Relaxed structures from a DFT study of an O vacancy holding one H in amorphous In-Ga-Zn oxide (In:Ga:Zn = 1:1:4)

They can include metastable forms and reference structures, such as a clean host or a free molecule. Learned potentials proposed many of the starting structures, and made any amorphous part.

A periodic cell (Ga12HIn12O83Zn48, charge +1), relaxed in HSE06:
156
Lattice="12.5209 0 0 0 12.5209 0 0 0 12.5209" pbc="T T T"
O 5.933 4.378 0.105
Ga 7.212 7.564 0.107
Zn 11.066 11.123 0.102
Zn 11.166 2.065 0.273
Zn 7.627 10.575 0.264
O 3.017 3.619 0.369
O 8.569 8.88 0.365
O 5.23 1.04 0.625
In 9.88 5.368 0.567
Zn 11.931 7.952 0.569
O 5.739 8.514 0.621
Ga 3.64 1.895 0.746
O 8.468 3.836 0.867
O 0.367 2.649 1.129
O 0.853 5.34 1.219
In 2.02 9.517 1.232
In 1.1 0.553 1.343
H 10.729 7.096 1.271
O 8.035 6.455 1.383
Zn 2.017 6.702 1.472
In 9.188 0.016 1.956
O 10.374 1.752 2.024
In 6.649 4.797 1.982
O 7.425 11.279 2.041
Zn 6.235 0.367 2.088
O 0.11 8.942 2.077
O 1.961 11.332 2.132
O 10.88 11.381 2.053
Ga 12.395 4.139 2.181
Zn 8.71 8.069 2.236
O 2.852 1.421 2.337
O 3.04 8.015 2.271
O 10.709 4.773 2.511
Zn 8.87 2.922 2.575
In 5.041 8.399 2.606
O 7.807 1.254 2.947
O 5.422 6.308 3.003
Ga 11.413 9.934 2.956
O 5.057 3.545 3.2
Zn 3.372 11.739 3.343
O 6.996 8.518 3.378
O 9.742 9.188 3.437
O 0.419 0.808 3.503
O 7.936 4.352 3.618
Zn 7.834 10.213 3.626
O 5.017 0.258 3.672
Zn 1.883 2.219 3.729
Zn 11.298 1.733 3.802
O 0.478 3.541 3.818
Zn 4.345 5.112 4.13
Zn 9.684 5.196 4.135
Ga 4.951 2.027 4.17
O 4.437 10.043 4.204
Zn 6.807 6.851 4.428
O 12.217 10.428 4.512
Ga 0.593 11.99 4.749
O 9.81 2.195 4.835
Zn 8.225 0.968 4.872
O 8.703 6.727 4.904
Zn 9.89 8.194 5.046
Zn 5.651 11.407 5.031
O 7.588 11.397 5.059
O 3.316 2.116 5.246
O 2.377 11.735 5.164
Zn 6.984 4.012 5.286
O 2.687 4.96 5.257
O 6.373 2.165 5.369
In 0.364 4.636 5.51
O 5.695 5.532 5.592
Zn 0.211 9.087 5.714
O 10.882 4.927 5.778
Zn 3.182 9.865 5.756
O 12.096 0.169 6.11
O 11.344 7.86 6.103
O 1.923 8.435 6.153
Zn 9.832 3.305 6.405
Ga 2.797 3.451 6.404
Zn 2.522 6.628 6.388
Zn 3.251 0.402 6.46
O 5.147 0.004 6.71
O 0.958 3.081 6.809
O 8.177 4.382 6.751
Zn 8.253 6.313 6.819
O 8.195 0.65 6.888
Zn 8.163 11.15 6.943
Ga 6.458 1.286 7.024
O 6.828 7.622 7.101
O 0.861 5.846 7.18
O 9.968 10.409 7.25
Ga 5.512 6.345 7.26
Ga 11.492 11.416 7.363
Zn 0.396 1.331 7.488
In 11.246 6.288 7.488
O 0.413 10.301 7.504
O 3.904 7.081 7.572
O 3.506 10.398 7.699
O 2.207 0.714 8.08
O 3.191 3.802 8.111
Zn 0.897 8.453 8.107
O 9.803 2.734 8.246
O 6.753 10.615 8.188
Zn 9.601 0.868 8.312
O 9.386 6.831 8.262
O 6.309 2.441 8.361
Zn 10.081 8.811 8.438
Zn 7.846 3.608 8.523
Zn 1.889 11.247 8.455
Zn 5.011 11.446 8.46
O 11.622 0.303 8.637
Zn 3.739 8.689 8.658
Zn 6.916 8.681 8.711
In 1.185 4.365 8.8
O 5.962 5.38 8.76
Zn 4.99 3.734 8.901
O 11.615 4.838 8.996
O 11.792 7.848 8.99
O 8.973 12.199 9.62
O 2.034 8.481 9.659
O 5.264 8.579 9.842
O 8.671 9.104 9.76
Zn 7.717 10.833 9.908
In 2.917 1.643 9.962
Zn 8.688 6.205 9.997
O 4.304 12.495 10.026
In 10.465 3.512 10.102
O 1.105 2.721 10.173
Zn 5.467 6.621 10.236
O 8.496 4.246 10.256
O 1.226 11.34 10.288
Zn 11.858 6.365 10.378
Zn 12.297 0.26 10.472
O 4.352 3.024 10.567
O 1.13 5.539 10.6
Zn 0.743 9.484 10.811
Zn 2.349 7.043 10.947
O 10.482 1.646 11.015
O 7.203 6.849 11.006
Ga 8.926 0.661 11.13
Zn 5.777 0.45 11.338
O 7.38 1.553 11.319
O 3.951 6.072 11.273
O 10.181 6.637 11.315
Zn 9.744 8.605 11.312
Zn 2.924 11.669 11.349
O 6.424 11.019 11.37
Zn 5.052 9.53 11.575
O 11.495 9.463 11.739
Zn 7.422 3.413 11.778
Ga 4.306 4.381 11.839
In 1.031 3.927 12.03
O 11.295 4.095 12.004
O 2.52 0.927 12.077
O 3.324 10.076 12.223
O 12.21 0.159 12.399
O 1.288 7.949 12.396
O 9.205 11.921 12.459
